Relaxed structures from a DFT study of these cases:
- tetrakis(dimethylamido)hafnium adsorbed on a full inhibitor layer of pivalic acid (bound by tBuCOOH + NH2* → C5H9O2* + NH3; 3.4 per nm²) on amorphous Si3N4 with 4.3 NH2 and 4.3 NH per nm²
- the reaction [C5H9O2]* + Hf(NMe2)4 → NMe2* + [C5H9O2]Hf(NMe2)3 (Hf(NMe2)4 = tetrakis(dimethylamido)hafnium) at a full inhibitor layer of pivalic acid (bound by tBuCOOH + NH2* → C5H9O2* + NH3; 3.4 per nm²) on amorphous Si3N4 with 4.3 NH2 and 4.3 NH per nm²
- the reaction N-H* + Hf(NMe2)4 → N-Hf(NMe2)3* + HNMe2 (Hf(NMe2)4 = tetrakis(dimethylamido)hafnium) at a full inhibitor layer of pivalic acid (bound by tBuCOOH + NH2* → C5H9O2* + NH3; 3.4 per nm²) on amorphous Si3N4 with 4.3 NH2 and 4.3 NH per nm²
- tetrakis(dimethylamido)hafnium adsorbed on a full inhibitor layer of pivalic acid (bound by tBuCOOH + NH2* → C5H9O2* + NH3; 3.4 per nm²), less one molecule per cell, on amorphous Si3N4 with 4.3 NH2 and 4.3 NH per nm²
- the reaction N-H* + Hf(NMe2)4 → N-Hf(NMe2)3* + HNMe2 (Hf(NMe2)4 = tetrakis(dimethylamido)hafnium) at a full inhibitor layer of pivalic acid (bound by tBuCOOH + NH2* → C5H9O2* + NH3; 3.4 per nm²), less one molecule per cell, on amorphous Si3N4 with 4.3 NH2 and 4.3 NH per nm²
- the reaction [C5H9O2]* + Hf(NMe2)4 → NMe2* + [C5H9O2]Hf(NMe2)3 (Hf(NMe2)4 = tetrakis(dimethylamido)hafnium) at a full inhibitor layer of pivalic acid (bound by tBuCOOH + NH2* → C5H9O2* + NH3; 3.4 per nm²), less one molecule per cell, on amorphous Si3N4 with 4.3 NH2 and 4.3 NH per nm²

They can include metastable forms and reference structures, such as a clean host or a free molecule. Learned potentials proposed many of the starting structures, and made any amorphous part.

A slab (C23H73HfN47O6Si31), relaxed in r2SCAN+rVV10 with the first 39 atoms held:
181
Lattice="10.7284 0 0 0.5929 10.8538 0 0 0 30" pbc="T T F"
H 2.188 4.547 6
H 5.754 2.33 6.18
H 10.494 4.261 6.169
H 3.997 7.335 6.398
H 6.981 8.052 6.418
H 3.483 2.948 6.589
H 6.258 10.457 6.727
H 5.228 4.859 6.786
Si 1.007 4.577 6.898
H 1.956 8.568 7.009
H 10.335 1.802 7.178
N 3.734 6.919 7.282
Si 5.192 1.868 7.478
N 3.711 2.662 7.536
N 8.811 6.255 7.483
H 2.967 10.382 7.474
N 5.474 0.144 7.553
H 8.732 0.884 7.606
H 11.187 8.916 7.608
N 0.959 6.191 7.706
Si 7.428 7.49 7.714
N 8.138 0.096 7.828
Si 4.791 5.75 7.882
Si 2.231 7.385 7.867
N 10.335 8.554 8.019
N 1.193 3.546 8.275
Si 10.277 6.88 8.401
N 3.258 10.443 8.433
Si 10.619 2.415 8.501
N 6.178 6.616 8.522
Si 6.697 0.455 8.707
N 6.376 2.136 8.839
Si 2.889 3.427 8.774
Si 9.291 9.658 8.783
Si 8.696 4.95 8.914
N 7.897 8.588 8.904
N 9.094 3.269 8.985
N 3.942 4.813 9.137
N 2.371 7.853 9.543
Si 2.269 0.799 9.613
N 0.548 1.14 9.552
Si 3.483 9.261 9.634
Si 7.498 3.028 9.844
N 9.803 5.959 9.785
N 7.271 4.738 9.885
N 3.079 2.267 10.003
N 4.98 8.639 10.027
Si 6.638 8.918 10.034
Si 6.418 6.192 10.212
N 7.098 10.531 10.34
N 9.641 10.546 10.304
Si 3.924 5.089 10.831
N 3.433 10.565 10.805
Si 10.529 0.268 10.88
Si 1.96 7.072 11.111
N 7.033 7.585 11.081
N 5.007 6.285 11.236
N 2.301 5.344 11.309
Si 10.035 5.748 11.446
N 7.797 2.464 11.468
Si 8.422 10.356 11.499
Si 3.67 2.449 11.626
N 4.649 3.791 11.606
Si 4.702 7.934 11.631
N 0.968 9.678 11.576
N 10.521 4.115 11.826
N 11.102 7.058 11.754
N 3.035 7.993 12.145
N 4.749 1.263 12.236
N 10.504 1.357 12.256
Si 9.435 2.762 12.287
N 8.954 8.87 12.326
Si 4.391 10.701 12.255
Si 1.44 4.236 12.353
Si 10.631 8.587 12.412
H 5.035 4.05 12.511
N 8.696 6.002 12.478
Si 7.947 7.508 12.483
Si 6.456 1.781 12.569
N 2.221 2.704 12.583
N 5.285 9.266 12.614
Si 2.136 9.364 12.818
N 7.403 0.396 12.897
Si 1.293 1.371 13.187
H 8.618 5.363 13.261
N 2.948 10.82 13.299
H 5.485 9.106 13.594
H 7.895 10.681 13.727
N 0.85 8.835 13.847
N 6.195 2.843 13.867
N 9.061 3.177 13.931
O 1.245 4.845 13.936
O 7.042 7.532 13.916
H 6.925 3.427 14.242
H 5.355 2.795 14.424
H 9.872 3.578 14.392
O 3.401 5.19 14.44
H 8.748 2.396 14.498
H 0.918 8.132 14.565
O 0.764 1.579 14.765
C 2.246 5.11 14.792
C 7.707 7.425 15.083
O 8.916 7.491 15.147
H 5.887 5.391 15.303
H 4.898 7.589 15.316
C 1.596 1.478 15.823
O 2.755 1.816 15.776
H 10.376 5.132 15.938
H 9.77 0.333 16.139
H 7.44 5.047 16.115
H 0.703 7.213 16.085
H 2.486 7.398 16.092
H 5.662 8.988 16.111
H 1.659 9.745 16.085
C 1.789 5.327 16.241
C 6.51 5.621 16.169
C 5.489 7.91 16.176
H 0.454 3.601 16.319
C 6.803 7.128 16.261
H 7.301 2.303 16.541
C 0.44 4.67 16.53
C 1.642 6.836 16.496
H 7.179 10.753 16.779
C 0.952 0.837 17.047
C 10.152 0.879 17.004
H 9.776 1.904 16.954
H 5.687 2.847 17.017
H 3.095 3.737 16.974
H 3.804 5.353 17.017
C 2.007 10.223 17.002
H 3.097 10.158 17.047
H 5.975 5.307 17.066
H 4.897 7.724 17.076
H 4.969 0.532 17.151
C 2.886 4.788 17.166
C 6.663 2.525 17.414
C 5.939 0.263 17.598
H 10.92 4.805 17.587
H 8.461 6.829 17.626
H 1.608 7.01 17.575
C 7.556 7.434 17.553
H 7.853 8.482 17.599
H 9.746 0.416 17.909
H 7.104 3.371 17.947
H 1.585 9.688 17.857
H 2.569 4.905 18.206
N 6.53 1.385 18.29
C 1.493 1.504 18.312
H 2.583 1.484 18.318
H 6.362 10.277 18.281
H 1.172 2.545 18.387
H 6.917 7.214 18.412
H 1.128 0.971 19.191
H 9.392 2.622 19.192
H 9.015 4.348 19.275
H 9.224 8.781 19.693
C 9.162 3.442 19.887
H 4.231 2.067 20.085
H 7.582 9.268 20.143
Hf 7.17 1.341 20.23
H 11.124 10.257 20.39
H 10.059 3.6 20.505
C 8.631 9.306 20.458
N 9.065 10.675 20.644
N 7.993 3.134 20.685
H 3.491 0.664 20.876
C 4.197 1.498 21.018
H 7.439 5.138 21.056
C 10.433 10.741 21.1
H 10.159 0.926 21.221
N 5.519 1.027 21.376
H 8.71 8.727 21.391
C 7.645 4.199 21.594
H 3.775 2.15 21.798
H 10.565 10.235 22.068
H 6.753 3.931 22.164
H 8.457 4.407 22.307
H 5.415 10.237 22.515
C 5.499 0.249 22.597
H 7.091 10.727 22.831
H 5.153 0.847 23.454

A slab (C15H49N43O6Si31), relaxed in r2SCAN+rVV10 with the first 39 atoms held:
144
Lattice="10.7284 0 0 0.5929 10.8538 0 0 0 27.5" pbc="T T F"
H 2.188 4.547 6
H 5.754 2.33 6.18
H 10.494 4.261 6.169
H 3.997 7.335 6.398
H 6.981 8.052 6.417
H 3.483 2.948 6.589
H 6.258 10.457 6.727
H 5.228 4.859 6.786
Si 1.007 4.577 6.898
H 1.956 8.568 7.009
H 10.335 1.802 7.178
N 3.734 6.919 7.282
Si 5.192 1.868 7.478
N 3.711 2.662 7.536
N 8.811 6.255 7.483
H 2.967 10.382 7.474
N 5.474 0.144 7.553
H 8.732 0.884 7.605
H 11.187 8.916 7.608
N 0.959 6.191 7.706
Si 7.428 7.49 7.714
N 8.138 0.096 7.828
Si 4.791 5.75 7.882
Si 2.231 7.385 7.867
N 10.335 8.554 8.019
N 1.193 3.546 8.275
Si 10.277 6.88 8.401
N 3.258 10.443 8.433
Si 10.619 2.415 8.501
N 6.178 6.616 8.522
Si 6.697 0.455 8.707
N 6.376 2.136 8.839
Si 2.889 3.427 8.774
Si 9.291 9.658 8.783
Si 8.696 4.95 8.914
N 7.897 8.588 8.904
N 9.094 3.269 8.985
N 3.942 4.813 9.137
N 2.371 7.853 9.543
Si 2.26 0.793 9.614
N 0.538 1.136 9.553
Si 3.486 9.261 9.634
Si 7.495 3.03 9.848
N 9.81 5.949 9.787
N 7.275 4.742 9.89
N 3.076 2.257 9.992
N 4.977 8.63 10.024
Si 6.635 8.919 10.037
Si 6.418 6.197 10.214
N 7.094 10.532 10.339
N 9.634 10.529 10.317
Si 3.935 5.089 10.826
N 3.418 10.559 10.81
Si 10.516 0.279 10.888
Si 1.965 7.073 11.1
N 7.043 7.585 11.086
N 5.012 6.287 11.243
N 2.305 5.348 11.28
N 7.799 2.476 11.473
Si 10.045 5.754 11.454
Si 8.408 10.36 11.513
Si 3.678 2.444 11.606
N 4.677 3.774 11.56
Si 4.697 7.938 11.642
N 0.954 9.696 11.603
N 11.105 7.071 11.734
N 10.545 4.14 11.89
N 3.025 7.994 12.146
N 4.741 1.26 12.236
N 10.496 1.374 12.254
Si 9.431 2.775 12.302
Si 4.379 10.702 12.261
Si 1.481 4.251 12.358
Si 10.625 8.586 12.404
N 8.943 8.871 12.372
H 5.012 4.046 12.48
N 8.731 6.029 12.512
Si 7.932 7.507 12.505
Si 6.446 1.788 12.572
N 2.23 2.705 12.56
N 5.266 9.271 12.606
Si 2.128 9.364 12.829
N 7.388 0.404 12.902
Si 1.292 1.389 13.178
H 8.548 5.317 13.211
N 2.927 10.828 13.309
H 5.67 9.235 13.538
H 7.793 10.68 13.714
N 6.18 2.829 13.886
N 9.018 3.216 13.925
O 1.5 4.942 13.934
N 0.841 8.791 13.86
O 3.741 5.062 13.981
O 7.114 7.458 13.972
H 6.827 3.546 14.17
H 5.289 2.854 14.357
H 9.834 3.529 14.439
H 8.568 2.493 14.474
C 2.673 5.224 14.531
H 0.955 8.021 14.503
O 0.736 1.667 14.734
C 7.183 8.223 15.072
O 6.798 9.372 15.077
H 8.911 5.999 15.315
H 2.676 7.903 15.336
H 4.244 7.122 15.501
C 1.542 1.664 15.816
O 2.706 1.978 15.764
H 7.277 5.517 15.787
H 9.723 8.441 15.803
C 2.597 5.786 15.95
H 0.522 6.455 15.856
C 3.241 7.183 15.925
C 8.147 6.106 16.086
H 1.179 10.058 16.131
H 9.574 0.995 16.219
C 7.776 7.567 16.313
H 0.729 4.845 16.533
H 4.485 4.849 16.466
C 1.171 5.843 16.484
C 9.029 8.398 16.647
H 3.083 3.881 16.912
C 3.466 4.897 16.853
H 3.308 7.567 16.946
H 8.751 9.421 16.902
H 9.897 2.562 16.983
H 8.543 5.684 17.013
C 1.619 10.484 17.035
C 0.838 1.159 17.069
C 10.073 1.485 17.056
H 2.679 10.226 17.063
H 5.895 7.053 17.286
H 1.169 6.268 17.491
C 6.764 7.69 17.459
H 9.547 7.947 17.496
H 6.426 8.721 17.567
H 3.493 5.329 17.857
H 1.127 10.042 17.906
H 9.616 1.134 17.984
H 2.582 1.548 18.299
C 1.511 1.744 18.308
H 1.364 2.826 18.362
H 7.237 7.375 18.392
H 1.078 1.298 19.205

A slab (C15H49N43O6Si31), relaxed in r2SCAN+rVV10 with the first 39 atoms held:
144
Lattice="10.7284 0 0 0.5929 10.8538 0 0 0 27.5" pbc="T T F"
H 2.188 4.547 6
H 5.754 2.33 6.18
H 10.494 4.261 6.169
H 3.997 7.335 6.398
H 6.981 8.052 6.417
H 3.483 2.948 6.589
H 6.258 10.457 6.727
H 5.228 4.859 6.786
Si 1.007 4.577 6.898
H 1.956 8.568 7.009
H 10.335 1.802 7.178
N 3.734 6.919 7.282
Si 5.192 1.868 7.478
N 3.711 2.662 7.536
N 8.811 6.255 7.483
H 2.967 10.382 7.474
N 5.474 0.144 7.553
H 8.732 0.884 7.605
H 11.187 8.916 7.608
N 0.959 6.191 7.706
Si 7.428 7.49 7.714
N 8.138 0.096 7.828
Si 4.791 5.75 7.882
Si 2.231 7.385 7.867
N 10.335 8.554 8.019
N 1.193 3.546 8.275
Si 10.277 6.88 8.401
N 3.258 10.443 8.433
Si 10.619 2.415 8.501
N 6.178 6.616 8.522
Si 6.697 0.455 8.707
N 6.376 2.136 8.839
Si 2.889 3.427 8.774
Si 9.291 9.658 8.783
Si 8.696 4.95 8.914
N 7.897 8.588 8.904
N 9.094 3.269 8.985
N 3.942 4.813 9.137
N 2.371 7.853 9.543
Si 2.27 0.797 9.614
N 0.551 1.154 9.565
Si 3.479 9.261 9.638
N 9.797 5.964 9.786
Si 7.494 3.032 9.851
N 7.27 4.746 9.886
N 3.091 2.262 9.993
N 4.973 8.623 10
Si 6.62 8.927 10.015
Si 6.408 6.197 10.219
N 7.092 10.534 10.334
N 9.643 10.564 10.287
Si 3.93 5.076 10.829
N 3.429 10.566 10.806
Si 10.528 0.275 10.884
Si 1.985 7.072 11.109
N 6.967 7.623 11.133
N 5.002 6.274 11.241
N 2.311 5.339 11.299
Si 10.045 5.75 11.444
N 7.783 2.482 11.483
Si 8.424 10.337 11.47
Si 3.662 2.435 11.62
N 4.651 3.777 11.621
Si 4.745 7.94 11.643
N 0.978 9.677 11.551
N 0.397 7.048 11.747
N 10.53 4.121 11.833
N 3.054 8.01 12.136
N 4.733 1.248 12.238
N 8.983 8.855 12.25
N 10.466 1.354 12.277
Si 9.423 2.782 12.294
Si 1.455 4.227 12.337
Si 4.354 10.698 12.279
Si 10.647 8.581 12.372
N 8.688 6.001 12.462
Si 7.971 7.516 12.485
Si 6.432 1.763 12.564
N 2.203 2.682 12.552
H 4.93 4.073 12.552
N 5.203 9.265 12.686
Si 2.129 9.362 12.82
N 7.282 0.297 12.857
H 6.125 9.432 13.059
Si 1.268 1.376 13.2
H 8.644 5.38 13.264
N 2.908 10.828 13.301
H 7.679 0.062 13.754
N 0.818 8.857 13.822
N 6.238 2.736 13.946
N 9.048 3.255 13.917
O 1.348 4.855 13.913
O 7.175 7.708 13.966
H 6.811 3.546 14.121
H 5.333 2.782 14.394
H 9.872 3.582 14.41
O 3.551 4.888 14.353
H 8.563 2.591 14.507
H 0.783 8.238 14.614
C 2.406 5.029 14.724
O 0.772 1.633 14.785
O 9.142 7.676 15.032
C 7.951 7.899 15.054
H 6.62 10.299 15.229
H 5.228 8.24 15.444
H 2.243 7.551 15.461
O 2.823 1.733 15.705
H 10.712 6.101 15.724
C 1.65 1.481 15.813
H 8.219 10.395 16.014
H 11.046 10.385 15.962
C 2.034 5.477 16.137
C 7.205 9.995 16.098
H 10.869 4.422 16.248
C 2.561 6.91 16.28
H 3.645 6.9 16.28
C 5.796 7.941 16.325
C 7.225 8.464 16.261
C 0.53 5.432 16.386
H 5.782 6.85 16.385
H 1.9 9.743 16.392
H 9.816 1.914 16.679
C 1.079 10.373 16.741
H 3.84 4.561 16.92
H 6.739 10.441 16.98
C 0.99 0.93 17.073
H 2.395 3.593 17.175
C 2.777 4.61 17.158
H 2.208 7.339 17.221
H 5.299 8.34 17.213
H 0.325 5.731 17.417
C 10.533 1.805 17.494
C 8.003 8.092 17.522
H 9.025 8.469 17.476
H 8.049 7.008 17.648
H 0.661 9.921 17.644
H 10.858 2.797 17.81
H 2.86 0.214 17.905
C 2.023 0.85 18.195
H 2.656 5.047 18.152
H 10.022 1.335 18.337
H 2.422 1.833 18.446
H 7.506 8.52 18.394
H 1.555 0.429 19.087

A slab (C23H73HfN47O6Si31), relaxed in r2SCAN+rVV10 with the first 39 atoms held:
181
Lattice="10.7284 0 0 0.5929 10.8538 0 0 0 30" pbc="T T F"
H 2.188 4.547 6
H 5.754 2.33 6.18
H 10.494 4.261 6.169
H 3.997 7.335 6.398
H 6.981 8.052 6.417
H 3.483 2.948 6.589
H 6.258 10.457 6.727
H 5.228 4.859 6.786
Si 1.007 4.577 6.898
H 1.956 8.568 7.009
H 10.335 1.802 7.178
N 3.734 6.919 7.282
Si 5.192 1.868 7.478
N 3.711 2.662 7.536
N 8.811 6.255 7.483
H 2.967 10.382 7.474
N 5.474 0.144 7.553
H 8.732 0.884 7.606
H 11.187 8.916 7.608
N 0.959 6.191 7.706
Si 7.428 7.49 7.714
N 8.138 0.096 7.828
Si 4.791 5.75 7.882
Si 2.231 7.385 7.867
N 10.335 8.554 8.019
N 1.193 3.546 8.275
Si 10.277 6.88 8.401
N 3.258 10.443 8.433
Si 10.619 2.415 8.501
N 6.178 6.616 8.522
Si 6.697 0.455 8.707
N 6.376 2.136 8.839
Si 2.889 3.427 8.774
Si 9.291 9.658 8.783
Si 8.696 4.95 8.914
N 7.897 8.588 8.904
N 9.094 3.269 8.985
N 3.942 4.813 9.137
N 2.371 7.853 9.543
Si 2.269 0.807 9.612
N 0.547 1.165 9.587
Si 3.474 9.265 9.635
N 9.785 5.984 9.787
Si 7.482 3.021 9.895
N 7.276 4.742 9.904
N 3.109 2.268 9.997
N 4.968 8.621 9.959
Si 6.612 8.926 9.99
Si 6.412 6.196 10.212
N 7.093 10.524 10.316
N 9.653 10.545 10.299
Si 3.937 5.088 10.828
N 3.419 10.579 10.803
Si 10.525 0.292 10.915
Si 1.998 7.082 11.113
N 6.968 7.625 11.106
N 5.006 6.286 11.235
N 2.324 5.351 11.312
Si 10.043 5.755 11.439
Si 8.422 10.279 11.448
Si 3.692 2.456 11.623
N 7.763 2.475 11.553
N 4.675 3.802 11.636
Si 4.763 7.959 11.61
N 0.967 9.692 11.586
N 10.523 4.102 11.738
N 0.411 7.046 11.752
N 3.074 8.035 12.123
N 4.746 1.28 12.276
N 10.48 1.375 12.328
Si 9.412 2.807 12.295
Si 1.426 4.227 12.296
N 8.983 8.802 12.285
Si 4.357 10.734 12.257
Si 10.658 8.565 12.4
N 2.217 2.714 12.526
H 5 4.107 12.548
N 8.718 6.01 12.502
Si 7.931 7.485 12.493
N 5.234 9.316 12.594
N 7.262 0.166 12.839
Si 6.456 1.656 12.776
Si 2.147 9.381 12.818
H 6.186 9.536 12.851
Si 1.302 1.417 13.208
H 8.611 5.289 13.216
N 2.926 10.85 13.307
H 8.202 10.695 13.726
O 1.125 4.85 13.841
O 6.872 7.567 13.805
N 0.87 8.832 13.844
N 8.992 3.334 13.875
H 8.078 3.045 14.222
N 6.383 2.226 14.397
H 5.431 5.126 14.431
H 5.393 2.446 14.508
H 4.32 8.546 14.518
H 8.875 0.97 14.622
H 9.71 3.314 14.588
H 0.954 8.167 14.594
O 3.115 5.369 14.722
H 10.369 6.798 14.719
O 0.981 1.749 14.837
C 1.907 5.346 14.796
H 5.8 10.371 14.751
H 7.041 4.653 14.991
C 7.168 8.017 15.037
H 9.226 10.108 15.091
C 6.053 4.98 15.312
H 4.534 6.983 15.277
C 8.987 0.24 15.419
O 3.083 2.333 15.388
H 9.78 5.315 15.42
C 4.619 8.051 15.436
O 8.312 8.095 15.419
H 10.061 0.122 15.567
C 10.402 6.187 15.616
C 2.026 1.832 15.702
H 4.651 3.573 15.782
H 6.155 5.938 15.804
C 6.054 10.046 15.756
C 5.997 8.512 15.88
C 1.092 5.795 16.009
H 7.042 10.432 16.012
H 1.523 10.208 16.133
H 1.864 7.84 16.164
H 3.92 8.318 16.223
H 3.275 10.232 16.157
N 5.429 4.021 16.263
H 9.945 6.763 16.415
H 5.319 10.483 16.434
H 0.457 3.778 16.466
N 8.335 0.67 16.643
Hf 7.046 2.284 16.674
C 2.389 10.502 16.725
C 1.752 6.942 16.769
C 1.027 4.58 16.933
H 7.809 5.621 16.908
C 1.798 1.151 17.044
H 4.157 5.519 17.029
H 10.368 1.594 17.113
H 2.737 6.677 17.143
H 2.022 4.216 17.187
C 6.219 8.098 17.339
C 4.8 4.72 17.393
H 3.923 1.271 17.545
H 6.062 7.032 17.472
H 8.733 9.599 17.492
H 1.121 7.198 17.624
H 10.321 10.309 17.648
N 8.154 3.691 17.708
H 7.223 8.335 17.688
H 2.381 9.94 17.664
C 9.253 10.549 17.669
C 0.518 1.557 17.754
C 8.139 5.131 17.817
H 0.513 4.857 17.856
C 2.948 1.47 17.98
H 4.208 4.009 17.962
H 5.558 5.137 18.049
H 9.143 5.516 18.037
H 5.491 8.613 17.969
H 6.77 10.413 18.126
H 0.647 2.527 18.222
H 2.919 2.522 18.266
N 6.143 1.638 18.416
H 0.326 0.842 18.557
H 8.411 0.052 18.668
H 7.502 5.471 18.653
C 5.902 0.286 18.874
H 2.831 0.884 18.893
H 8.885 2.103 18.911
C 8.817 3.189 18.905
H 9.832 3.595 18.992
H 4.851 0.119 19.146
H 6.117 3.555 19.311
C 5.823 2.53 19.518
H 4.747 2.52 19.748
H 6.494 0.075 19.779
H 8.278 3.503 19.81
H 6.34 2.21 20.434

A slab (C21H66HfN46O6Si31), relaxed in r2SCAN+rVV10 with the first 39 atoms held:
171
Lattice="10.7284 0 0 0.5929 10.8538 0 0 0 30" pbc="T T F"
H 2.188 4.547 6
H 5.754 2.33 6.18
H 10.494 4.261 6.169
H 3.997 7.335 6.398
H 6.981 8.052 6.417
H 3.483 2.948 6.589
H 6.258 10.457 6.727
H 5.228 4.859 6.786
Si 1.007 4.577 6.898
H 1.956 8.568 7.009
H 10.335 1.802 7.178
N 3.734 6.919 7.282
Si 5.192 1.868 7.478
N 3.711 2.662 7.536
N 8.811 6.255 7.483
H 2.967 10.382 7.474
N 5.474 0.144 7.553
H 8.732 0.884 7.606
H 11.187 8.916 7.608
N 0.959 6.191 7.706
Si 7.428 7.49 7.714
N 8.138 0.096 7.828
Si 4.791 5.75 7.882
Si 2.231 7.385 7.867
N 10.335 8.554 8.019
N 1.193 3.546 8.275
Si 10.277 6.88 8.401
N 3.258 10.443 8.433
Si 10.619 2.415 8.501
N 6.178 6.616 8.522
Si 6.697 0.455 8.707
N 6.376 2.136 8.839
Si 2.889 3.427 8.774
Si 9.291 9.658 8.783
Si 8.696 4.95 8.914
N 7.897 8.588 8.904
N 9.094 3.269 8.985
N 3.942 4.813 9.137
N 2.371 7.853 9.543
Si 2.272 0.801 9.615
N 0.549 1.166 9.586
Si 3.486 9.259 9.631
N 9.783 5.973 9.793
Si 7.493 3.027 9.866
N 7.276 4.743 9.898
N 3.095 2.269 9.998
N 4.979 8.615 9.982
Si 6.626 8.919 10.011
Si 6.409 6.192 10.212
N 7.093 10.526 10.327
N 9.644 10.573 10.298
Si 3.931 5.082 10.835
N 3.429 10.563 10.795
Si 10.526 0.291 10.908
Si 1.986 7.07 11.105
N 7.011 7.595 11.097
N 5.006 6.283 11.234
N 2.308 5.34 11.309
Si 10.042 5.752 11.443
N 7.783 2.489 11.51
Si 8.418 10.342 11.472
Si 3.671 2.453 11.625
N 4.66 3.797 11.647
Si 4.734 7.943 11.626
N 0.968 9.692 11.571
N 0.398 7.05 11.744
N 10.505 4.11 11.816
N 3.058 8.013 12.119
N 4.739 1.263 12.22
Si 4.369 10.714 12.249
N 10.485 1.361 12.336
Si 9.412 2.761 12.299
Si 1.431 4.236 12.346
N 8.982 8.868 12.289
Si 10.653 8.579 12.388
N 2.207 2.71 12.548
N 8.727 6.027 12.541
Si 7.956 7.528 12.482
H 4.976 4.094 12.568
N 5.217 9.279 12.63
Si 6.431 1.765 12.661
Si 2.148 9.365 12.8
N 7.272 0.285 12.857
H 6.146 9.453 12.977
Si 1.317 1.391 13.226
N 2.933 10.825 13.279
H 9.028 5.777 13.479
N 0.878 8.802 13.826
H 8.183 10.804 13.752
H 8.439 3.953 13.939
O 1.191 4.862 13.904
O 6.982 7.649 13.85
N 8.975 3.086 13.982
N 6.248 2.632 14.11
H 5.259 2.606 14.369
H 9.799 3.301 14.545
O 3.304 5.328 14.499
H 0.989 8.065 14.504
H 9.375 0.534 14.562
C 2.13 5.269 14.783
O 1.017 1.624 14.869
H 5.731 10.053 14.907
H 4.701 7.88 15.041
C 7.534 7.95 15.04
O 8.736 7.901 15.186
H 9.191 9.922 15.202
O 3.205 1.93 15.304
H 7.5 5.242 15.353
H 10.277 5.913 15.375
C 9.725 10.836 15.469
C 2.129 1.529 15.67
C 6.264 9.892 15.842
Hf 7.426 2.503 15.895
H 11.082 7.392 15.923
H 1.693 9.921 15.864
H 7.172 10.494 15.858
H 10.672 10.504 15.893
H 5.038 4.076 16.019
H 5.367 6.56 15.999
C 5.229 7.64 15.965
C 10.957 6.327 16.112
C 6.541 8.396 16.091
H 3.43 9.858 16.122
C 1.548 5.574 16.167
N 8.407 0.816 16.41
H 0.472 3.69 16.387
C 7.862 5.223 16.396
H 8.457 6.123 16.54
H 2.706 7.349 16.515
C 2.483 10.145 16.579
H 5.624 10.249 16.649
N 8.614 4.024 16.683
H 2.198 3.619 16.844
H 4.609 7.929 16.811
C 1.298 4.228 16.851
C 1.917 0.778 16.983
H 10.52 1.311 17.049
H 6.973 5.319 17.038
C 2.53 6.385 16.989
C 5.003 3.738 17.06
H 3.482 5.875 17.105
H 10.474 6.256 17.087
H 3.994 3.356 17.224
H 4.05 0.974 17.385
N 6.017 2.743 17.36
C 7.11 8.216 17.502
H 8.165 8.476 17.547
H 2.329 9.544 17.479
C 8.326 0.234 17.746
C 0.639 1.174 17.715
H 5.125 4.625 17.703
H 6.994 7.191 17.848
H 9.583 10.222 17.821
C 3.101 1.002 17.917
H 1.028 4.418 17.891
H 2.104 6.565 17.979
H 7.91 10.751 17.999
C 8.935 4.003 18.093
H 6.561 8.86 18.191
H 0.791 2.103 18.264
H 0.394 0.399 18.444
H 3.023 1.969 18.414
H 9.429 3.068 18.366
H 9.616 4.822 18.369
H 8.644 0.944 18.517
H 3.096 0.235 18.696
H 8.041 4.119 18.727
C 6.023 2.459 18.782
H 5.163 1.852 19.091
H 6.924 1.928 19.082
H 5.978 3.39 19.367
